Relaxed surfaces of PbNd6P4O20 (P-1)

Miller indices refer to the conventional cell with roughly a = 7.1 Å, b = 7.5 Å, c = 9.0 Å, alpha = 105.4°, beta = 95.4°, gamma = 110.8°. A slab's termination, or an adsorbate's site, needn't be the most stable one. Unless it was free, the lattice is the bulk crystal's, which may come from another functional.

A (-211) slab (24 Nd, 80 O, 16 P and 4 Pb atoms), relaxed in r2SCAN with the first 52 atoms held:
124
Lattice="10.0703 0 0 3.3429 12.6817 0 0 0 28.9299" pbc="T T F"
O 4.983 0.437 12
O 4.589 10.599 12.068
O 9.715 11.023 12.269
O 4.05 5.088 12.447
P 3.082 3.865 12.509
Nd 12.13 10.874 12.547
P 9.369 1.324 12.56
Nd 5.971 6.548 12.649
O 6.5 8.984 12.654
Pb 2.442 0.37 12.786
Nd 9.185 4.798 12.791
Nd 9.112 8.624 12.781
O 1.726 4.438 12.919
Nd 2.255 6.874 12.923
Nd 6.166 2.548 13.025
P 8.927 12.098 13.012
O 4.176 8.334 13.125
P 5.144 9.557 13.064
O 8.581 2.4 13.304
O 3.637 2.823 13.504
O 9.971 0.303 13.572
O 6.898 4.676 13.64
O 10.221 6.722 13.644
O 7.805 11.468 13.822
O 6.533 0.25 13.899
O 11.033 9.735 14.475
O 5.121 10.213 14.455
O 6.278 7.016 15.031
O 8.348 8.48 15.108
O 2.589 0.544 15.286
O 5.912 2.59 15.29
O 9.174 4.444 15.426
O 2.84 6.963 15.358
O 4.23 4.867 15.626
O 11.978 11.614 15.805
Nd 6.645 4.718 15.905
P 7.226 7.85 15.918
P 11.01 10.391 15.866
Nd 0.485 0.392 16.007
O 1.014 2.828 16.011
Nd 3.626 2.468 16.139
Pb 10.369 6.896 16.144
Nd 7.042 11.324 16.149
Nd 6.84 0.719 16.281
O 9.654 10.964 16.276
P 9.729 3.401 16.421
P 3.442 5.943 16.37
Nd 4.023 9.074 16.383
O 8.761 2.179 16.483
O 6.438 8.926 16.661
O 7.828 6.829 16.93
O 11.565 9.349 16.862
O 9.47 9.472 7.982
O 4.276 6.538 8.095
O 3.461 2.298 8.626
O 0.332 0.117 8.656
O 1.702 4.527 8.79
O 5.967 8.427 8.753
O 6.502 4.085 8.86
O 10.335 6.659 8.903
O 7.349 10.854 8.901
P 4.768 7.555 9.124
P 8.76 10.243 9.077
O 8.628 2.586 9.22
Nd 4.103 4.458 9.197
Nd 8.266 0.129 9.359
O 3.654 8.597 9.448
O 9.627 11.532 9.352
Nd 1.28 2.132 9.486
Pb 7.898 6.95 9.45
Nd 4.451 0.514 9.593
Nd 11.403 8.709 9.631
Nd 4.712 10.934 9.572
P 7.271 3.108 9.749
P 11.06 5.551 9.7
O 6.415 1.794 9.888
O 12.425 10.832 10.239
O 8.813 9.243 10.298
O 2.39 0.163 10.41
O 5.156 6.69 10.378
O 2.082 6.321 10.508
O 10.091 4.8 10.598
O 3.098 3.219 11.108
O 7.362 3.711 11.169
O 8.419 0.477 11.68
O 10.498 1.932 11.744
O 8.081 6.74 11.794
O 11.34 8.735 11.892
O 4.813 11.213 17.038
O 4.73 0.526 17.136
O 2.313 5.334 17.186
O 4.392 6.789 17.25
O 5.449 3.556 17.761
O 9.713 4.048 17.822
O 2.72 2.466 18.332
O 0.658 0.945 18.422
O 10.421 7.103 18.52
O 7.654 0.577 18.552
O 7.341 10.705 18.632
O 3.729 9.116 18.691
O 6.396 5.473 19.042
P 1.751 1.715 19.23
P 5.54 4.159 19.18
Nd 8.36 6.753 19.337
Nd 4.751 11.239 19.299
Nd 1.46 5.134 19.444
Nd 11.441 9.014 19.358
Pb 4.913 0.316 19.479
O 12.5 11.351 19.482
Nd 4.545 7.138 19.571
O 6.527 8.416 19.578
Nd 8.708 2.808 19.733
O 4.183 4.68 19.71
P 11.385 12.393 19.806
P 7.393 9.705 19.853
O 2.476 0.607 20.026
O 8.805 9.094 20.029
O 1.039 2.74 20.14
O 6.309 3.182 20.07
O 10.187 11.521 20.177
O 9.35 4.968 20.304
O 2.408 7.149 20.274
O 8.535 0.728 20.834
O 6.684 10.476 20.948

A (1-22) slab (24 Nd, 80 O, 16 P and 4 Pb atoms), relaxed in r2SCAN with the first 52 atoms held:
124
Lattice="10.1698 0 0 1.17 13.5252 0 0 0 28.1182" pbc="T T F"
O 3.793 12.189 11.785
O 3.685 2.671 11.891
O 8.167 12.705 12.011
Nd 9.703 2.817 12.114
O 5.434 7.316 12.131
O 9.057 7.505 12.181
P 3.865 4.158 12.319
Nd 6.063 11.489 12.347
P 4.125 8.073 12.352
Nd 2.105 10.798 12.429
Pb 6.108 1.756 12.5
Nd 1.111 6.238 12.572
P 9.261 8.963 12.649
Nd 7.322 5.547 12.653
P 9.521 12.878 12.682
O 4.329 9.532 12.82
Nd 2.513 0.694 12.887
O 7.952 9.72 12.87
O 5.219 4.331 12.99
O 8.531 0.84 13.11
O 9.593 4.847 13.215
O 2.744 4.571 13.27
O 3.166 7.413 13.357
O 4.562 0.025 13.458
O 9.982 8.966 14.032
O 9.616 12.073 13.995
O 0.787 2.185 14.086
O 2.324 12.604 14.123
O 6.208 11.126 14.66
O 7.604 3.738 14.761
O 8.026 6.58 14.848
O 1.177 6.304 14.903
O 2.239 10.312 15.008
O 5.551 6.82 15.128
O 2.818 1.431 15.249
Nd 8.257 10.458 15.231
O 6.441 1.62 15.299
P 2.419 11.799 15.436
P 1.509 2.189 15.47
Nd 9.659 4.913 15.547
Nd 3.447 5.605 15.465
Pb 4.662 9.396 15.618
Nd 8.665 0.353 15.689
P 6.645 3.078 15.766
P 6.905 6.993 15.799
Nd 5.876 13.187 15.771
O 1.713 3.647 15.937
O 5.336 3.835 15.987
Nd 1.067 8.334 16.004
O 3.773 11.972 16.107
O 7.085 8.48 16.228
O 8.147 12.488 16.333
O 5.017 10.789 7.867
O 4.356 0.745 8.417
O 4.02 8.588 8.534
O 1.574 2.085 8.619
O 5.329 4.508 8.688
O 2.062 4.991 8.703
O 6.415 8.635 8.747
O 10.023 9.829 8.654
O 9.619 5.042 8.802
P 5.202 9.602 8.804
O 7.914 13.193 8.937
O 1.591 13.429 9.005
Nd 3.615 3.129 9.282
Nd 7.491 3.838 9.335
Nd 1.784 8.832 9.259
P 5.523 0.452 9.396
Pb 8.55 7.713 9.449
P 0.581 1.367 9.507
P 0.796 5.248 9.509
Nd 9.996 11.853 9.485
Nd 3.939 12.297 9.457
O 9.383 2.06 9.695
Nd 5.012 6.568 9.694
O 5.939 1.88 9.92
O 0.813 6.756 10.012
O 2.084 10.879 10.043
O 5.162 10.249 10.216
O 7.16 5.994 10.278
O 5.948 13.219 10.546
O 0.837 4.438 10.844
O 1.197 1.311 10.96
O 3.771 4.96 11.006
O 3.283 8.041 11.039
O 7.66 3.551 11.54
O 10.224 9.613 11.626
O 10.647 12.472 11.727
O 1.293 12.205 16.391
O 0.546 1.539 16.493
O 3.11 7.6 16.578
O 7.487 3.11 17.079
O 6.999 6.192 17.113
O 9.573 9.841 17.159
O 9.933 6.713 17.274
O 5.992 11.458 17.572
O 3.61 5.158 17.84
O 5.608 0.903 17.902
O 8.686 0.273 18.075
O 9.957 4.395 18.106
O 4.831 9.272 18.198
Nd 5.757 4.584 18.424
O 1.387 9.091 18.423
P 9.974 5.903 18.609
P 10.189 9.784 18.611
Nd 1.944 12.824 18.633
Pb 2.22 3.439 18.669
P 5.247 10.7 18.723
Nd 8.001 12.38 18.661
Nd 3.279 7.314 18.783
Nd 7.155 8.023 18.836
Nd 8.986 2.32 18.859
O 10.349 11.248 19.113
O 4.025 11.484 19.181
P 5.568 1.55 19.314
O 1.151 6.109 19.316
O 4.355 2.516 19.371
O 8.708 6.161 19.415
O 5.44 6.644 19.43
O 0.747 1.323 19.464
O 9.196 9.066 19.499
O 6.75 2.563 19.584
O 6.414 10.406 19.701
O 5.753 0.362 20.251

A (001) slab (24 Nd, 80 O, 16 P and 4 Pb atoms), relaxed in r2SCAN with the first 62 atoms held:
124
Lattice="7.6455 0 0 -2.4841 13.3465 0 0 0 32.3287" pbc="T T F"
Nd 6.323 3.265 12.17
Nd 1.258 9.939 12.17
O 1.185 1.081 12.622
O 3.766 7.754 12.622
O -0.22 5.028 13.106
O 2.36 11.701 13.106
O 4.643 4.801 13.168
O -0.422 11.475 13.168
Nd 3.422 0.137 13.485
Nd 6.003 6.81 13.485
O 2.342 3.886 13.613
O 4.923 10.559 13.613
O 6.907 0.037 13.807
O 4.403 2.427 13.756
O 1.843 6.71 13.807
O -0.662 9.1 13.756
P 0.439 1.009 13.991
P 3.808 3.839 14.038
P 3.02 7.682 13.991
P -1.257 10.512 14.038
O -0.169 2.391 14.316
O 2.412 9.065 14.316
O 1.489 0.552 15.004
O 4.069 7.225 15.004
Nd 0.688 4.687 15.346
Nd 3.269 11.36 15.346
O 3.94 4.157 15.519
O -0.867 6.457 15.545
O -1.125 10.83 15.519
O 1.714 13.13 15.545
Pb 5.403 1.897 16.164
Pb 0.338 8.57 16.164
O 6.608 4.011 16.784
O 1.801 6.311 16.81
O 1.544 10.684 16.784
O 4.382 12.984 16.81
Nd 5.053 5.781 16.982
Nd -0.012 12.454 16.982
O 1.672 3.243 17.325
O 4.253 9.916 17.325
O 3.33 1.403 18.012
O 5.91 8.076 18.012
P 2.722 2.785 18.337
P 1.934 6.629 18.291
P 5.302 9.459 18.337
P 4.515 13.302 18.291
O 3.899 3.758 18.522
O -1.166 10.431 18.522
O 6.403 1.368 18.573
O 1.339 8.041 18.573
O 3.4 6.582 18.716
O -1.665 13.255 18.716
Nd -0.261 3.657 18.844
Nd 2.32 10.33 18.844
O 5.962 5.44 19.223
O 1.098 5.666 19.16
O 0.897 12.113 19.223
O 3.679 12.339 19.16
O 1.976 2.713 19.706
O 4.557 9.386 19.706
Nd 4.483 0.529 20.158
Nd -0.582 7.202 20.158
Pb 0.167 0.252 7.855
O 3.554 9.613 8.075
O 0.805 2.249 8.397
O 4.819 4.621 8.437
O -0.469 11.458 8.363
Nd 2.017 10.912 8.759
Nd -0.492 4.204 8.879
O 3.817 1.108 9.206
O 3.386 13.04 9.341
O -1.207 7.855 9.383
O 0.698 6.234 9.502
O 1.14 8.781 9.721
O 6.059 2.18 9.827
Nd 4.307 8.634 9.836
P -0.806 11.646 9.839
P 5.135 0.958 9.93
P 4.359 4.961 9.853
O 3.634 6.301 10.024
P 0.158 7.614 9.984
O -1.5 13.066 9.991
Nd 1.959 1.982 10.36
O 3.409 3.905 10.504
O -1.797 10.651 10.454
O 0.517 11.663 10.626
O 5.707 4.976 10.655
O 0.556 3.687 10.828
O 3.051 10.4 10.766
O 4.967 0.712 11.458
O 0.135 7.513 11.552
Nd 1.715 5.505 11.769
Nd 4.229 12.063 11.787
Nd -0.972 11.751 20.541
Nd 4.026 4.963 20.559
O 5.606 2.954 20.777
O 0.775 9.755 20.871
O 5.186 6.781 21.5
O 2.691 0.067 21.563
O 0.035 5.492 21.673
O 2.74 12.151 21.703
O 2.332 6.562 21.824
O 5.054 13.163 21.875
Nd 3.782 8.486 21.969
P 5.583 2.854 22.344
O 2.107 4.166 22.305
O 4.757 10.749 22.338
P 0.606 9.51 22.398
Nd 1.434 1.834 22.492
P 1.382 5.506 22.476
O -0.317 8.287 22.502
P 4.064 12.169 22.49
O 4.601 1.686 22.607
O 5.043 4.233 22.826
O 6.948 2.612 22.946
O -0.128 10.774 22.988
O 1.925 9.359 23.123
Nd 6.233 6.263 23.45
Nd 1.241 12.902 23.57
O 0.923 5.847 23.892
O 4.937 8.218 23.932
O 3.726 12.356 23.966
O 2.188 0.855 24.254
Pb 5.575 10.215 24.474

A (-211) slab (36 Nd, 120 O, 24 P and 6 Pb atoms), relaxed in r2SCAN with the first 60 atoms held:
186
Lattice="10.0703 0 0 3.3429 12.6817 0 0 0 35.6451" pbc="T T F"
O 6.278 7.016 15.031
O 8.348 8.48 15.108
O 2.589 0.544 15.286
O 5.912 2.59 15.29
O 9.174 4.444 15.426
O 2.84 6.963 15.358
O 4.23 4.867 15.626
O 11.978 11.614 15.805
Nd 6.645 4.718 15.905
P 7.226 7.85 15.918
P 11.01 10.391 15.866
Nd 0.485 0.392 16.007
O 1.014 2.828 16.011
Nd 3.626 2.468 16.139
Pb 10.369 6.896 16.144
Nd 7.042 11.324 16.149
Nd 6.84 0.719 16.281
O 9.654 10.964 16.276
P 9.729 3.401 16.421
P 3.442 5.943 16.37
Nd 4.023 9.074 16.383
O 8.761 2.179 16.483
O 6.438 8.926 16.661
O 7.828 6.829 16.93
O 11.565 9.349 16.862
O 4.736 0.566 17.001
O 4.756 11.202 16.997
O 2.32 5.313 17.18
O 4.39 6.776 17.257
O 5.547 3.579 17.833
O 9.706 4.058 17.812
O 0.793 0.86 18.388
O 2.863 2.324 18.465
O 10.517 7.07 18.644
O 3.77 9.116 18.648
O 7.425 0.807 18.715
O 7.031 10.97 18.783
O 12.157 11.393 18.984
P 5.524 4.235 19.224
O 6.492 5.458 19.163
P 1.741 1.694 19.275
Nd 4.502 11.244 19.263
Nd 8.413 6.918 19.364
O 8.942 9.354 19.369
Pb 4.883 0.74 19.501
Nd 1.556 5.169 19.507
Nd 11.554 8.994 19.496
O 4.168 4.808 19.634
Nd 4.697 7.245 19.638
Nd 8.608 2.918 19.74
P 11.369 12.468 19.727
O 6.618 8.704 19.84
P 7.586 9.927 19.779
O 0.953 2.77 20.019
O 6.079 3.193 20.219
O 2.342 0.673 20.287
O 9.34 5.046 20.355
O 2.593 7.092 20.359
O 10.247 11.838 20.537
O 8.974 0.62 20.615
O 9.42 9.501 7.982
O 4.308 6.562 8.093
O 0.299 0.168 8.701
O 3.442 2.344 8.692
O 1.66 4.531 8.734
O 5.917 8.502 8.821
O 7.308 10.913 8.871
O 6.439 4.107 8.958
O 10.3 6.658 8.99
P 4.724 7.597 9.135
P 8.711 10.292 9.065
O 8.573 2.609 9.232
Nd 4.037 4.517 9.257
O 9.591 11.573 9.334
Nd 8.24 0.161 9.4
O 3.577 8.612 9.402
Pb 7.859 7.004 9.466
Nd 4.422 0.558 9.626
Nd 1.253 2.164 9.561
Nd 11.339 8.758 9.589
Nd 4.702 10.96 9.566
P 11.062 5.524 9.707
P 7.247 3.138 9.817
O 6.389 1.838 10.047
O 12.384 10.839 10.207
O 8.748 9.308 10.296
O 2.374 0.188 10.428
O 5.08 6.742 10.409
O 2.138 6.239 10.49
O 10.15 4.727 10.627
O 3.007 3.259 11.17
O 7.421 3.755 11.224
O 8.466 0.484 11.713
O 8.058 6.767 11.764
O 11.289 8.721 11.838
O 10.52 1.962 11.862
O 4.593 10.561 11.992
O 4.96 0.438 12.052
O 9.773 11.052 12.27
O 4.076 5.04 12.515
Nd 12.145 10.824 12.507
P 9.396 1.301 12.647
P 3.06 3.86 12.591
Nd 5.956 6.544 12.631
O 6.474 8.974 12.684
Pb 2.482 0.383 12.845
Nd 9.19 4.764 12.791
Nd 9.051 8.7 12.794
Nd 2.22 6.87 12.87
Nd 6.186 2.553 13.005
P 8.954 12.093 13.029
O 1.738 4.453 13.078
O 4.108 8.381 13.142
P 5.12 9.566 13.064
O 8.592 2.348 13.412
O 3.623 2.763 13.527
O 9.983 0.232 13.612
O 6.912 4.695 13.647
O 10.175 6.749 13.597
O 7.858 11.389 13.827
O 6.543 0.257 13.919
O 5.093 10.284 14.423
O 11.032 9.728 14.466
O 3.433 10.034 21.222
O 7.563 10.591 21.179
O 8.709 7.379 21.726
O 10.737 8.93 21.818
O 5.078 0.888 22.048
O 8.34 2.941 21.998
O 5.27 7.405 22.033
O 1.559 4.874 22.118
O 6.661 5.288 22.233
O 4.417 11.937 22.503
O 3.444 3.183 22.567
Nd 9.067 5.083 22.64
P 9.642 8.225 22.616
P 3.405 10.752 22.581
Nd 2.962 0.766 22.775
Pb 2.7 7.253 22.8
Nd 6.062 2.873 22.855
Nd 9.544 11.618 22.851
Nd 9.296 1.093 23.014
P 5.857 6.336 22.998
O 12.121 11.344 22.961
O 1.106 2.597 23.13
P 2.122 3.777 23.054
Nd 6.451 9.495 23.138
O 8.823 9.266 23.375
O 10.293 7.199 23.593
O 3.932 9.757 23.653
O 4.732 5.674 23.783
O 7.306 11.597 23.807
O 7.195 0.87 23.881
O 6.787 7.153 23.932
O 7.831 3.882 24.421
O 2.175 4.378 24.475
O 5.102 2.91 25.018
O 10.173 0.895 25.236
O 3.045 1.397 25.155
O 2.808 7.448 25.217
O 9.847 11.01 25.349
O 6.211 9.48 25.438
O 8.863 5.799 25.598
P 8.006 4.498 25.828
P 4.191 2.113 25.938
Nd 10.831 7.078 26.019
Nd 3.93 5.472 26.084
Nd 3.823 9.358 26.079
Nd 7.257 11.561 26.056
Pb 7.394 0.633 26.179
Nd 7.013 7.475 26.245
O 4.948 11.706 26.243
O 9.005 8.745 26.311
Nd 1.145 3.119 26.388
O 6.679 5.028 26.413
P 0.458 0.04 26.51
P 9.885 10.026 26.58
O 4.953 0.979 26.655
O 8.813 3.529 26.687
O 11.288 9.405 26.775
O 12.679 11.816 26.824
O 3.522 3.105 26.911
O 4.884 7.469 26.944
O 1.74 5.292 26.953
O 0.874 1.075 27.552
O 9.175 10.817 27.663
